Relaxed structures: Fm-3m MgO(100) on P-4m2 InGaP2(100) [zincblende (110)]

8 cells of MgO(100) on 3 of InGaP2(100), with [011] along [001]; the film is strained by +1.0% and −3.5% in the plane and +0.9% along its normal. The learned potential PET-MAD placed the film on the substrate, for up to three pairs of terminations. DFT then relaxed up to 6 Å on each side of the interface, with the rest of the substrate held and the rest of the film rigid, and the same atoms of each slab alone.

The strained slab of Fm-3m MgO(100) alone (72 Mg and 72 O atoms), relaxed in r2SCAN+rVV10:
144
Lattice="0 5.7092 0 -11.954 0 0 0 0 30.24" pbc="T T F"
O -10.853 2.45 6.64
O -7.864 2.45 6.64
O -4.876 2.45 6.64
O -1.887 2.45 6.64
O -10.853 5.304 6.64
O -7.864 5.304 6.64
O -4.876 5.304 6.64
O -1.887 5.304 6.64
Mg -9.358 1.023 6.679
Mg -6.37 1.023 6.679
Mg -3.381 1.023 6.679
Mg -0.393 1.023 6.679
Mg -9.358 3.877 6.679
Mg -6.37 3.877 6.679
Mg -3.381 3.877 6.679
Mg -0.393 3.877 6.679
O -9.358 1.022 8.781
O -6.37 1.022 8.781
O -3.381 1.022 8.781
O -0.393 1.022 8.781
Mg -10.853 2.45 8.775
Mg -7.864 2.45 8.775
Mg -4.876 2.45 8.775
Mg -1.887 2.45 8.775
O -9.358 3.877 8.781
O -6.37 3.877 8.781
O -3.381 3.877 8.781
O -0.393 3.877 8.781
Mg -10.853 5.304 8.775
Mg -7.864 5.304 8.775
Mg -4.876 5.304 8.775
Mg -1.887 5.304 8.775
Mg -9.358 1.022 10.894
Mg -6.37 1.022 10.894
Mg -3.381 1.022 10.894
Mg -0.393 1.022 10.894
O -10.853 2.45 10.894
O -7.864 2.45 10.894
O -4.876 2.45 10.894
O -1.887 2.45 10.894
Mg -9.358 3.877 10.894
Mg -6.37 3.877 10.894
Mg -3.381 3.877 10.894
Mg -0.393 3.877 10.894
O -10.853 5.304 10.894
O -7.864 5.304 10.894
O -4.876 5.304 10.894
O -1.887 5.304 10.894
O -9.358 1.022 13.01
O -6.37 1.022 13.01
O -3.381 1.022 13.01
O -0.393 1.022 13.01
Mg -10.852 2.45 13.01
Mg -7.864 2.45 13.01
Mg -4.875 2.45 13.01
Mg -1.887 2.45 13.01
O -9.358 3.877 13.01
O -6.37 3.877 13.01
O -3.381 3.877 13.01
O -0.393 3.877 13.01
Mg -10.852 5.304 13.01
Mg -7.864 5.304 13.01
Mg -4.875 5.304 13.01
Mg -1.887 5.304 13.01
Mg -9.358 1.022 15.12
Mg -6.37 1.022 15.12
Mg -3.381 1.022 15.12
Mg -0.393 1.022 15.12
O -10.852 2.45 15.12
O -7.864 2.45 15.12
O -4.875 2.45 15.12
O -1.887 2.45 15.12
Mg -9.358 3.877 15.12
Mg -6.37 3.877 15.12
Mg -3.381 3.877 15.12
Mg -0.393 3.877 15.12
O -10.852 5.304 15.12
O -7.864 5.304 15.12
O -4.875 5.304 15.12
O -1.887 5.304 15.12
O -9.358 1.022 17.231
O -6.37 1.022 17.231
O -3.381 1.022 17.231
O -0.393 1.022 17.231
Mg -10.852 2.45 17.231
Mg -7.864 2.45 17.231
Mg -4.875 2.45 17.231
Mg -1.887 2.45 17.231
O -9.358 3.877 17.231
O -6.37 3.877 17.231
O -3.381 3.877 17.231
O -0.393 3.877 17.231
Mg -10.852 5.304 17.231
Mg -7.864 5.304 17.231
Mg -4.875 5.304 17.231
Mg -1.887 5.304 17.231
Mg -9.36 1.022 19.344
Mg -6.372 1.022 19.344
Mg -3.383 1.022 19.344
Mg -0.395 1.022 19.344
O -10.854 2.45 19.326
O -7.865 2.45 19.326
O -4.877 2.45 19.326
O -1.888 2.45 19.326
Mg -9.36 3.877 19.344
Mg -6.372 3.877 19.344
Mg -3.383 3.877 19.344
Mg -0.395 3.877 19.344
O -10.854 5.304 19.326
O -7.865 5.304 19.326
O -4.877 5.304 19.326
O -1.888 5.304 19.326
O -9.361 1.022 21.432
O -6.372 1.022 21.432
O -3.384 1.022 21.432
O -0.395 1.022 21.432
O -9.361 3.877 21.432
O -6.372 3.877 21.432
O -3.384 3.877 21.432
O -0.395 3.877 21.432
Mg -10.855 2.45 21.451
Mg -7.867 2.45 21.451
Mg -4.878 2.45 21.451
Mg -1.89 2.45 21.451
Mg -10.855 5.304 21.451
Mg -7.867 5.304 21.451
Mg -4.878 5.304 21.451
Mg -1.89 5.304 21.451
Mg -9.361 1.022 23.552
Mg -6.372 1.022 23.552
Mg -3.384 1.022 23.552
Mg -0.396 1.022 23.552
O -10.854 2.45 23.566
O -7.866 2.45 23.566
O -4.878 2.45 23.566
O -1.889 2.45 23.566
Mg -9.361 3.877 23.552
Mg -6.372 3.877 23.552
Mg -3.384 3.877 23.552
Mg -0.396 3.877 23.552
O -10.854 5.305 23.566
O -7.866 5.305 23.566
O -4.878 5.305 23.566
O -1.889 5.305 23.566

The interface (18 Ga, 18 In, 72 Mg, 72 O and 36 P atoms), relaxed in r2SCAN+rVV10:
216
Lattice="0 5.7092 0 -11.954 0 0 0 0 56" pbc="T T F"
P -9.967 3.951 6.936
P -5.983 3.951 6.936
P -1.998 3.951 6.936
In -7.976 5.305 7.502
In -3.991 5.305 7.502
In -0.006 5.305 7.502
Ga -9.96 2.845 9.046
Ga -5.975 2.845 9.046
Ga -1.99 2.845 9.046
P -7.969 1.534 9.075
P -3.984 1.534 9.075
P 0.001 1.534 9.075
P -9.962 4.134 11.075
P -5.978 4.134 11.075
P -1.993 4.134 11.075
In -7.968 5.697 11.107
In -3.984 5.697 11.107
In 0.001 5.697 11.107
P -7.969 1.548 13.076
P -3.985 1.548 13.076
P 0 1.548 13.076
Ga -9.962 2.855 13.076
Ga -5.977 2.855 13.076
Ga -1.992 2.855 13.076
In -7.969 0 15.069
In -3.985 0 15.069
In 0 0 15.069
P -9.962 4.161 15.069
P -5.977 4.161 15.069
P -1.992 4.161 15.069
P -7.969 1.548 17.061
P -3.985 1.548 17.061
P 0 1.548 17.061
Ga -9.962 2.855 17.061
Ga -5.977 2.855 17.061
Ga -1.992 2.855 17.061
In -7.969 0 19.053
In -3.985 0 19.053
In 0 0 19.053
P -9.962 4.161 19.053
P -5.977 4.161 19.053
P -1.992 4.161 19.053
P -7.969 1.548 21.046
P -3.985 1.548 21.046
P 0 1.548 21.046
Ga -9.962 2.855 21.046
Ga -5.977 2.855 21.046
Ga -1.992 2.855 21.046
In -7.969 0 23.038
In -3.985 0 23.038
In 0 0 23.038
P -9.962 4.161 23.038
P -5.977 4.161 23.038
P -1.992 4.161 23.038
Ga -9.961 2.84 25.001
Ga -5.978 2.843 25.003
Ga -1.995 2.839 25
P -7.969 1.527 25.062
P -3.987 1.526 25.062
P 0 1.528 25.062
P -9.965 4.188 26.971
P -5.978 4.193 26.978
P -1.992 4.186 26.969
In -7.979 0.031 27.146
In -3.975 0.027 27.144
In -0.004 0.021 27.135
Ga -9.972 2.518 28.605
Ga -5.976 2.514 28.602
Ga -1.987 2.519 28.608
P -0.004 1.455 29.245
P -7.98 1.466 29.263
P -3.974 1.462 29.259
Mg -0.111 1.304 32.123
O -10.555 2.751 32.113
O -1.621 2.751 32.1
Mg -9.061 1.306 32.181
Mg -6.094 1.308 32.23
Mg -3.12 1.306 32.161
O -7.573 2.75 32.185
O -4.614 2.75 32.172
Mg -9.065 4.176 32.227
Mg -3.116 4.176 32.214
Mg -0.111 4.176 32.186
O -10.558 5.59 32.161
O -7.574 5.587 32.213
O -4.612 5.588 32.203
O -1.619 5.59 32.152
Mg -6.093 4.175 32.255
O -9.083 1.319 34.3
O -6.09 1.318 34.321
O -3.099 1.319 34.292
O -0.114 1.321 34.273
Mg -10.575 2.739 34.29
Mg -7.587 2.741 34.317
Mg -4.594 2.741 34.312
Mg -1.607 2.739 34.285
O -9.085 4.167 34.311
O -6.09 4.167 34.331
O -3.097 4.167 34.303
O -0.115 4.166 34.282
Mg -10.576 5.602 34.288
Mg -7.587 5.599 34.318
Mg -4.593 5.599 34.313
Mg -1.606 5.602 34.282
Mg -9.084 1.316 36.421
Mg -6.09 1.317 36.426
Mg -3.098 1.317 36.419
Mg -0.115 1.317 36.414
O -10.578 2.743 36.413
O -7.588 2.743 36.423
O -4.592 2.743 36.421
O -1.605 2.743 36.411
Mg -9.084 4.17 36.421
Mg -6.09 4.17 36.426
Mg -3.097 4.17 36.419
Mg -0.115 4.17 36.414
O -10.578 5.599 36.411
O -7.588 5.599 36.422
O -4.592 5.599 36.42
O -1.605 5.599 36.409
O -9.079 1.316 38.534
O -6.091 1.316 38.534
O -3.102 1.316 38.534
O -0.114 1.316 38.534
Mg -10.573 2.743 38.534
Mg -7.585 2.743 38.534
Mg -4.597 2.743 38.534
Mg -1.608 2.743 38.534
O -9.079 4.171 38.534
O -6.091 4.171 38.534
O -3.102 4.171 38.534
O -0.114 4.171 38.534
Mg -10.573 5.598 38.534
Mg -7.585 5.598 38.534
Mg -4.597 5.598 38.534
Mg -1.608 5.598 38.534
Mg -9.079 1.316 40.645
Mg -6.091 1.316 40.645
Mg -3.102 1.316 40.645
Mg -0.114 1.316 40.645
O -10.573 2.743 40.645
O -7.585 2.743 40.645
O -4.597 2.743 40.645
O -1.608 2.743 40.645
Mg -9.079 4.171 40.645
Mg -6.091 4.171 40.645
Mg -3.102 4.171 40.645
Mg -0.114 4.171 40.645
O -10.573 5.598 40.645
O -7.585 5.598 40.645
O -4.597 5.598 40.645
O -1.608 5.598 40.645
O -9.079 1.316 42.756
O -6.091 1.316 42.756
O -3.102 1.316 42.756
O -0.114 1.316 42.756
Mg -10.573 2.743 42.756
Mg -7.585 2.743 42.756
Mg -4.597 2.743 42.756
Mg -1.608 2.743 42.756
O -9.079 4.171 42.756
O -6.091 4.171 42.756
O -3.102 4.171 42.756
O -0.114 4.171 42.756
Mg -10.573 5.598 42.756
Mg -7.585 5.598 42.756
Mg -4.597 5.598 42.756
Mg -1.608 5.598 42.756
Mg -9.081 1.316 44.869
Mg -6.093 1.316 44.869
Mg -3.104 1.316 44.869
Mg -0.116 1.316 44.869
O -10.575 2.743 44.851
O -7.586 2.743 44.851
O -4.598 2.743 44.851
O -1.609 2.743 44.851
Mg -9.081 4.17 44.869
Mg -6.093 4.17 44.869
Mg -3.104 4.17 44.869
Mg -0.116 4.17 44.869
O -10.575 5.598 44.851
O -7.586 5.598 44.851
O -4.598 5.598 44.851
O -1.609 5.598 44.851
O -9.082 1.316 46.957
O -6.093 1.316 46.957
O -3.105 1.316 46.957
O -0.116 1.316 46.957
Mg -10.576 2.743 46.975
Mg -7.588 2.743 46.975
Mg -4.599 2.743 46.975
Mg -1.611 2.743 46.975
O -9.082 4.17 46.957
O -6.093 4.17 46.957
O -3.105 4.17 46.957
O -0.116 4.17 46.957
Mg -10.576 5.598 46.975
Mg -7.588 5.598 46.975
Mg -4.599 5.598 46.975
Mg -1.611 5.598 46.975
Mg -9.082 1.316 49.077
Mg -6.094 1.316 49.077
Mg -3.105 1.316 49.077
Mg -0.117 1.316 49.077
O -10.575 2.744 49.09
O -7.587 2.744 49.09
O -4.599 2.744 49.09
O -1.61 2.744 49.09
Mg -9.082 4.171 49.077
Mg -6.094 4.171 49.077
Mg -3.105 4.171 49.077
Mg -0.117 4.171 49.077
O -10.575 5.598 49.09
O -7.587 5.598 49.09
O -4.599 5.598 49.09
O -1.61 5.598 49.09
